Relaxed structures from a DFT study of a Ga vacancy near the interface of Al2O3 on GaN(0001)

They can include metastable forms and reference structures, such as a clean host or a free molecule. Learned potentials proposed many of the starting structures, and made any amorphous part.

A periodic cell (Al104Ga149H8N150O158, charge +1), relaxed in HSE06:
569
Lattice="11.037 11.47 0 -11.92 11.47 0 -0.3313 -0.3754 23.6772" pbc="T T T"
N -3.624 5.496 0.04
N 0.791 10.087 0.04
N -4.059 16.971 0.043
N 0.353 21.561 0.038
N 2.527 4.005 0.062
N -0.529 4.779 0.111
N -3.179 13.932 0.117
N 8.295 13.926 0.114
N 2.082 15.475 0.079
N -0.966 16.26 0.124
N 0.336 1.688 0.193
N 4.75 6.266 0.171
N -4.523 8.556 0.151
N 6.964 8.556 0.153
N -7.576 9.367 0.186
N 3.906 9.365 0.175
N -5.383 11.645 0.237
N 6.096 11.643 0.233
N -0.107 13.164 0.19
N 4.304 17.737 0.169
N 1.681 7.063 0.258
N -1.44 7.832 0.299
N -2.331 10.894 0.275
N 9.156 10.892 0.278
N 1.242 18.534 0.255
N -1.873 19.306 0.289
Ga -8.934 10.63 0.74
Ga 2.55 10.629 0.723
Ga -6.762 12.958 0.672
Ga 4.715 12.954 0.667
Ga -9.761 13.667 0.692
Ga 1.715 13.666 0.698
Ga -4.566 15.213 0.672
Ga 6.907 15.206 0.669
Ga -7.612 15.939 0.744
Ga 3.866 15.941 0.747
Ga -1.006 3.005 0.764
Ga 1.221 5.232 0.778
Ga -1.907 5.992 0.784
Ga -4.928 6.751 0.767
Ga 3.487 7.577 0.803
Ga 0.338 8.357 0.817
Ga -5.816 9.832 0.825
Ga 5.669 9.829 0.82
Ga -0.522 11.346 0.779
Ga -3.624 12.207 0.849
Ga 7.858 12.199 0.848
Ga -1.446 14.486 0.77
Ga 0.782 16.716 0.799
Ga -2.344 17.479 0.798
Ga -5.362 18.223 0.769
Ga 3.038 19.046 0.816
Ga -0.099 19.83 0.831
Ga -0.953 22.808 0.795
Ga -2.806 9.093 0.87
Ga 8.687 9.087 0.878
N 2.111 2.204 2.668
N -0.979 2.972 2.719
N 4.302 4.495 2.712
N 1.221 5.257 2.724
N -1.868 6.007 2.738
N -4.948 6.79 2.732
N 6.53 6.79 2.731
N 3.442 7.57 2.742
N -8.939 10.625 2.706
N 2.547 10.625 2.692
N -0.534 11.381 2.725
N -6.737 12.917 2.665
N 4.742 12.914 2.662
N 1.668 13.672 2.674
N -1.42 14.447 2.723
N -4.526 15.203 2.676
N 6.952 15.199 2.673
N 3.863 15.963 2.712
N 0.785 16.735 2.743
N -0.967 22.845 2.738
N 0.352 8.332 2.779
N -2.762 9.1 2.796
N 8.723 9.094 2.803
N -5.833 9.859 2.763
N 5.648 9.857 2.76
N -3.635 12.167 2.779
N 7.846 12.162 2.775
N -2.308 17.489 2.751
N 2.995 19.035 2.755
N -0.088 19.803 2.767
Ga 4.765 6.275 3.349
Ga 1.676 7.039 3.332
Ga -1.429 7.801 3.328
Ga 0.796 10.121 3.342
Ga -8.489 12.408 3.337
Ga 2.991 12.41 3.334
Ga -6.282 14.69 3.329
Ga 5.195 14.688 3.326
Ga 0.353 1.696 3.353
Ga 2.547 3.975 3.352
Ga -0.539 4.745 3.374
Ga -3.643 5.497 3.351
Ga -4.528 8.572 3.4
Ga 6.959 8.571 3.399
Ga -7.613 9.359 3.369
Ga 3.872 9.361 3.36
Ga -2.305 10.89 3.39
Ga 9.18 10.885 3.394
Ga -5.416 11.66 3.365
Ga 6.066 11.658 3.361
Ga -0.092 13.173 3.353
Ga -3.196 13.961 3.369
Ga 8.282 13.954 3.364
Ga 2.105 15.449 3.358
Ga -0.979 16.225 3.384
Ga -4.078 16.972 3.356
Ga 4.319 17.745 3.355
Ga 1.23 18.516 3.391
Ga -1.861 19.276 3.386
Ga 0.354 21.583 3.398
N 0.347 1.689 5.314
N 2.541 3.973 5.317
N -0.541 4.737 5.337
N -3.641 5.508 5.309
N 4.768 6.289 5.309
N 1.837 6.869 5.259
N -1.652 7.737 5.259
N -4.524 8.591 5.347
N 6.97 8.588 5.344
N -7.616 9.355 5.322
N 3.874 9.361 5.32
N 0.842 10.352 5.263
N -2.303 10.889 5.347
N 9.185 10.88 5.342
N -5.407 11.654 5.317
N 6.077 11.654 5.314
N -8.496 12.403 5.3
N 2.988 12.416 5.3
N -0.099 13.174 5.317
N -3.183 13.943 5.328
N 8.295 13.938 5.322
N -6.279 14.696 5.293
N 5.198 14.696 5.289
N 2.096 15.453 5.319
N -0.978 16.223 5.339
N -4.069 16.986 5.311
N 4.316 17.76 5.311
N 1.222 18.511 5.34
N -1.857 19.278 5.338
N 0.342 21.574 5.343
Ga 4.315 4.498 5.925
Ga 6.544 6.796 5.95
Ga -6.738 12.92 5.947
Ga 4.753 12.924 5.947
Ga 3.87 15.97 5.925
Ga -0.088 -0.09 5.989
Ga 2.103 2.186 5.973
Ga -0.975 2.943 5.977
Ga 1.202 5.203 6.013
Ga -1.882 5.962 5.989
Ga -4.954 6.794 5.951
Ga 3.483 7.589 5.973
Ga -2.771 9.134 6
Ga 8.75 9.092 5.972
Ga -5.859 9.876 5.961
Ga 5.652 9.874 5.957
Ga -8.938 10.626 5.973
Ga 2.602 10.644 5.998
Ga -0.577 11.425 6.022
Ga 7.85 12.148 5.958
Ga -3.647 12.164 5.966
Ga 1.661 13.676 5.975
Ga -1.419 14.447 5.981
Ga -4.517 15.212 5.952
Ga 6.957 15.196 5.95
Ga 0.783 16.732 5.987
Ga -2.308 17.497 5.966
Ga 2.988 19.036 5.951
Ga -0.097 19.79 5.986
N 2.095 2.197 7.933
N -0.961 2.953 7.937
N -4.067 3.736 7.899
N 4.311 4.514 7.87
N -1.876 6.009 7.923
N -4.939 6.813 7.896
N 6.543 6.815 7.893
N -8.053 7.572 7.9
N 3.433 7.577 7.906
N -2.724 9.098 7.933
N -5.853 9.885 7.907
N 5.631 9.881 7.903
N -8.948 10.627 7.921
N 2.54 10.633 7.93
N -11.995 11.374 7.944
N -3.631 12.139 7.92
N 7.853 12.14 7.91
N -6.748 12.922 7.894
N 4.734 12.921 7.893
N 1.652 13.669 7.937
N -1.405 14.425 7.941
N -4.509 15.212 7.902
N 3.869 15.98 7.869
N -2.313 17.492 7.916
N -0.095 19.782 7.939
N -3.155 20.561 7.922
N 1.212 5.251 7.965
N -0.526 11.383 7.96
N 0.774 16.729 7.959
N 0.342 8.313 8.212
Ga -2.743 2.45 8.54
Ga 2.578 3.966 8.547
Ga -6.715 6.298 8.49
Ga 4.782 6.295 8.495
Ga -4.52 8.617 8.523
Ga 6.982 8.618 8.517
Ga -7.622 9.362 8.541
Ga -3.186 13.926 8.543
Ga -6.287 14.703 8.506
Ga 5.19 14.705 8.505
Ga 2.127 15.451 8.545
Ga 0.345 1.665 8.626
Ga -0.578 4.739 8.598
Ga -3.651 5.518 8.565
Ga 1.719 7.014 8.595
Ga -1.476 7.77 8.603
Ga 3.871 9.368 8.555
Ga -10.691 10.082 8.612
Ga 0.803 10.144 8.636
Ga -2.294 10.886 8.601
Ga 9.195 10.879 8.576
Ga -5.416 11.676 8.564
Ga 6.074 11.673 8.551
Ga -8.498 12.396 8.581
Ga 2.986 12.415 8.592
Ga -0.096 13.156 8.642
Ga -1.017 16.223 8.582
Ga -4.075 16.999 8.56
Ga 1.233 18.526 8.575
Ga -1.854 19.259 8.585
N -6.696 6.316 10.412
N 4.786 6.323 10.414
N 6.991 8.671 10.446
N -6.291 14.726 10.432
N 5.188 14.725 10.429
N -2.736 2.459 10.474
N 2.603 3.977 10.502
N -3.666 5.531 10.523
N -4.495 8.669 10.451
N -7.629 9.372 10.479
N 3.855 9.381 10.485
N -2.264 10.887 10.541
N 9.22 10.889 10.522
N -5.443 11.723 10.513
N 6.051 11.721 10.493
N -8.523 12.393 10.534
N 2.956 12.399 10.543
N -3.181 13.927 10.477
N 2.156 15.446 10.505
N -4.107 17.006 10.521
N -1.85 19.225 10.538
N 0.341 1.637 10.617
N -0.602 4.744 10.562
N 1.709 7.021 10.573
N -1.421 7.75 10.551
N -10.678 10.019 10.576
N 0.804 10.026 10.594
N -0.098 13.107 10.635
N -1.046 16.216 10.554
N 1.255 18.499 10.557
Ga 1.225 5.207 11.018
Ga -4.529 15.192 11.05
Ga 0.78 16.688 11.006
Ga -4.09 3.715 11.055
Ga 4.38 4.559 11.075
Ga -4.969 6.869 11.074
Ga 6.517 6.877 11.077
Ga -7.99 7.583 11.086
Ga 3.502 7.594 11.093
Ga -2.717 9.112 11.109
Ga 8.778 9.113 11.093
Ga -5.856 9.924 11.069
Ga 5.639 9.93 11.064
Ga -1.449 14.404 11.15
Ga 3.933 16.024 11.074
Ga 2.12 2.209 11.188
Ga -1.004 2.926 11.151
Ga -8.942 10.61 11.208
Ga 2.545 10.618 11.225
Ga -3.648 12.15 11.177
Ga 7.843 12.145 11.168
Ga -6.787 13 11.178
Ga 4.714 12.988 11.161
Ga 1.682 13.689 11.216
Ga -1.949 6.013 11.29
Ga 0.337 8.232 11.257
Ga -11.987 11.272 11.295
Ga -0.515 11.274 11.319
Ga -2.386 17.495 11.275
Ga -0.102 19.707 11.253
H -3.61 12.107 12.715
H 7.88 12.111 12.708
O 1.096 5.02 12.843
O -4.887 7.383 12.835
O 6.596 7.41 12.835
O 0.652 16.509 12.836
O -7.592 7.495 12.885
O 3.905 7.533 12.886
O -2.402 8.951 12.928
O -6.156 9.985 12.883
O 5.337 10.026 12.874
O 4.379 13.371 12.937
O -7.173 13.454 12.946
O -4.607 14.837 12.869
O 6.873 14.836 12.874
O 4.312 16.228 12.923
O -7.136 16.267 12.916
O -2.831 20.448 12.922
O 1.839 2.44 13.019
O -1.077 3.005 13.086
O -2.439 6.129 13.143
O -0.243 10.692 13.104
O -8.919 10.833 13.089
O 2.554 10.831 13.103
O 1.397 13.943 13.052
O -1.53 14.48 13.081
O -2.884 17.617 13.134
O -0.681 22.198 13.094
O 0.225 7.835 13.152
O -0.209 19.333 13.163
Al -3.335 7.665 13.677
Al 5.153 14.756 13.746
Al -3.763 19.16 13.665
Al 0.532 3.57 13.789
Al -6.182 8.372 13.808
Al 5.313 8.418 13.81
Al -6.31 14.793 13.75
Al 0.059 15.072 13.793
Al -2.754 2.911 13.889
Al 4.061 6.096 13.907
Al 0.849 6.373 13.943
Al 4.17 10.932 13.94
Al -3.203 14.375 13.894
Al 3.585 17.532 13.918
Al 0.395 17.856 13.941
Al -7.323 10.874 13.956
Al -0.909 9.187 14.082
Al -1.337 20.694 14.071
Al 1.132 11.097 14.333
Al -10.342 11.153 14.309
Al -9.024 13.857 14.468
Al 2.371 13.861 14.553
O 2.456 6.197 14.734
O -3.255 12.798 14.748
O -0.27 5.246 14.849
O 8.218 12.811 14.756
O -0.731 16.707 14.824
O 1.985 17.67 14.764
Al -2.124 5.739 14.925
O -4.518 8.619 14.852
O 6.985 8.639 14.851
Al -2.583 17.218 14.916
O -7.229 9.406 14.982
O 4.277 9.454 14.972
O -6.378 11.94 14.993
O 5.098 11.959 15.024
O 3.668 15.038 15.003
O -7.774 15.061 14.997
O -6.39 6.85 15.053
O 5.091 6.89 15.068
O -1.852 7.626 15.108
O -2.271 19.105 15.103
O 0.438 0.793 15.197
O -2.514 4.033 15.178
O 0.695 9.567 15.235
O -2.042 10.24 15.212
O 9.463 10.275 15.223
O -8.852 12.208 15.199
O -0.014 12.222 15.194
O 2.609 12.205 15.223
O -5.244 14.445 15.215
O 6.21 14.455 15.226
O -2.945 15.5 15.181
O 0.274 21.108 15.23
O 1.41 3.135 15.322
Al -1.772 11.961 15.372
Al 9.723 12.005 15.378
O 0.887 14.604 15.368
Al -4.89 12.64 15.581
Al 6.59 12.654 15.594
O -3.94 5.957 15.684
O -4.393 17.421 15.66
Al -3.525 9.642 15.933
Al 7.986 9.652 15.937
Al -4.987 7.325 16.128
Al 6.519 7.342 16.125
Al -4.021 4.233 16.286
Al -4.457 15.697 16.289
Al 2.479 6.522 16.471
O -4.22 11.098 16.549
Al -7.412 12.312 16.491
Al 4.068 12.318 16.507
Al 1.97 17.955 16.516
Al 0.661 2.034 16.631
Al -0.108 5.161 16.647
O 7.262 11.097 16.552
Al 0.175 13.426 16.646
Al -0.611 16.518 16.628
Al -7.42 9.152 16.671
Al 4.105 9.187 16.659
Al -7.587 15.427 16.725
Al 3.902 15.424 16.73
O -1.132 1.547 16.811
O 0.768 6.665 16.797
O -8.909 8.215 16.849
O 2.653 8.225 16.835
O -1.595 12.904 16.84
Al 0.954 8.941 16.873
O 0.302 17.938 16.911
Al 0.536 20.592 16.888
O -1.719 5.843 16.974
Al -1.9 7.618 17.033
O -2.193 17.295 16.954
Al -2.292 19.079 17.024
O -3.537 8.289 17.089
O 7.986 8.287 17.078
O -5.77 12.905 17.191
O 5.72 12.917 17.211
O -8.104 13.833 17.287
O 3.374 13.832 17.292
O 3.205 5.215 17.399
O -6.168 8.043 17.352
O 5.354 8.079 17.357
O -0.749 8.896 17.443
O -6.007 15.987 17.363
O 5.477 15.987 17.372
O 2.791 16.681 17.415
O -1.145 20.373 17.435
O 0.124 3.655 17.499
O -7.503 10.754 17.454
O 3.996 10.767 17.476
O -0.473 15.012 17.515
O -2.971 3.84 17.77
O -3.416 15.292 17.772
Al -1.964 2.455 18.03
Al -2.352 13.934 18.023
Al -4.771 11.839 18.069
Al 6.699 11.821 18.071
O -10.417 12.899 18.141
O 1.069 12.856 18.123
O 1.527 9.802 18.454
O -9.926 9.871 18.473
Al -2.418 5.363 18.71
O 8.054 12.638 18.746
Al -2.86 16.83 18.696
O -3.424 12.657 18.75
O -1.805 7.208 19.02
Al -8.611 13.796 18.979
Al 2.839 13.783 18.974
O -2.221 18.686 18.992
Al -6.417 7.679 19.07
Al 5.072 7.688 19.064
Al -1.207 9.321 19.118
Al -1.639 20.79 19.112
O -5.574 10.799 19.243
Al 1.092 11.417 19.181
Al -10.385 11.466 19.207
Al -6.029 16.111 19.189
Al 5.44 16.107 19.199
O 5.914 10.79 19.259
O -0.634 11.028 19.311
O -1.071 22.509 19.3
Al 0.325 3.478 19.361
O 2.158 3.684 19.388
Al 2.924 5.334 19.374
O -6.837 6.012 19.426
O 4.643 6.017 19.401
O 1.646 6.642 19.435
O -7.74 8.819 19.42
O 3.743 8.814 19.441
O -2.797 10.125 19.384
O 8.692 10.123 19.374
Al -7.391 10.656 19.354
Al 4.097 10.652 19.369
Al -0.141 14.941 19.392
O 1.682 15.147 19.351
Al 2.481 16.789 19.375
O -0.926 2.223 19.469
O -0.777 4.961 19.466
O -1.364 13.67 19.508
O -1.218 16.43 19.454
O 1.231 18.118 19.463
O -8.527 12.076 19.599
O 2.942 12.06 19.6
Al 1.494 19.924 19.647
O -3.952 5.199 19.711
Al 1.931 8.444 19.65
Al -2.063 11.979 19.683
Al 9.425 11.984 19.682
O -7.101 14.745 19.674
O 4.354 14.745 19.675
O -4.389 16.677 19.704
Al -0.221 6.671 19.837
Al -0.64 18.139 19.809
O -4.994 8.104 19.943
O 6.494 8.099 19.948
Al -4.374 9.693 19.87
Al 7.121 9.685 19.873
O 0.094 8.5 20.096
O -0.332 19.978 20.074
O -10.342 11.197 21.137
O 1.139 11.167 21.13
O 0.533 3.619 21.302
O 3.043 5.157 21.303
O -7.505 10.623 21.321
O 3.975 10.623 21.326
O 0.089 15.097 21.315
O 2.599 16.602 21.303
O -2.605 12.105 21.415
O 8.88 12.11 21.41
O -5.186 13.568 21.357
O 6.283 13.566 21.35
O 2.031 8.635 21.471
O -9.446 8.658 21.467
O -8.507 13.757 21.549
O 2.952 13.75 21.546
O -6.117 16.249 21.536
O 5.355 16.243 21.536
O -2.526 3.855 21.584
Al -3.887 5.128 21.649
O -0.709 6.317 21.572
O -4.25 9.759 21.64
O 7.246 9.757 21.641
Al -6.678 14.418 21.555
Al 4.788 14.414 21.552
O -2.96 15.333 21.589
Al -4.32 16.603 21.648
O -1.139 17.793 21.554
O -3.471 6.919 21.733
O -6.659 7.643 21.744
O 4.831 7.641 21.747
Al -8.755 11.929 21.674
Al 2.713 11.921 21.666
O -3.898 18.392 21.729
O -1.886 20.737 21.745
Al 2.238 3.647 21.837
O -1.46 9.26 21.758
Al 0.469 9.583 21.761
Al 0.035 21.07 21.766
Al -0.877 4.511 21.898
Al -4.859 8.07 21.887
Al 6.632 8.069 21.891
Al -3.574 13.611 21.906
Al 7.895 13.607 21.905
Al 1.789 15.112 21.864
Al -1.315 15.997 21.915
Al 4.48 5.898 21.988
Al -7.822 9.007 22.006
Al 3.66 8.999 21.993
Al 4.029 17.366 21.981
Al -1.865 7.526 22.147
Al -2.724 10.479 22.131
Al 8.769 10.481 22.135
Al -2.29 19 22.14
H -0.461 12.777 22.849
H -0.018 1.293 22.851
H 1.346 6.719 22.916
H -5.678 11.239 22.895
H 5.801 11.237 22.892
H 0.906 18.186 22.914
N 2.647 11.984 23.647
N -8.827 11.984 23.651
N -6.66 14.339 23.657
N 4.812 14.336 23.653
